Relaxed crystal structures

Tc4Al3 (I4/mmm), relaxed in r2SCAN:
{"group": "I4/mmm", "cell": {"a": 3.01, "c": 21.511}, "sites": [["Tc", "4e", 0, 0, 0.1457], ["Tc", "4e", 0, 0, 0.427], ["Al", "2a", 0, 0, 0], ["Al", "4e", 0, 0, 0.2877]]}

Ba3Ca4 (I4/mmm), relaxed in r2SCAN:
{"group": "I4/mmm", "cell": {"a": 4.81, "c": 31.566}, "sites": [["Ba", "2a", 0, 0, 0], ["Ba", "4e", 0, 0, 0.2932], ["Ca", "4e", 0, 0, 0.134], ["Ca", "4e", 0, 0, 0.4263]]}

Ta3Pt4 (I4/mmm), relaxed in r2SCAN:
{"group": "I4/mmm", "cell": {"a": 3.364, "c": 20.35}, "sites": [["Ta", "2a", 0, 0, 0], ["Ta", "4e", 0, 0, 0.2936], ["Pt", "4e", 0, 0, 0.1442], ["Pt", "4e", 0, 0, 0.4326]]}

W3Ge4 (I4/mmm), relaxed in r2SCAN:
{"group": "I4/mmm", "cell": {"a": 3.283, "c": 19.657}, "sites": [["W", "2a", 0, 0, 0], ["W", "4e", 0, 0, 0.2928], ["Ge", "4e", 0, 0, 0.1451], ["Ge", "4e", 0, 0, 0.4316]]}

RhBe (Pm-3m), relaxed in PBEsol:
{"group": "Pm-3m", "cell": {"a": 2.753}, "sites": [["Rh", "1a", 0, 0, 0], ["Be", "1b", 0.5, 0.5, 0.5]]}
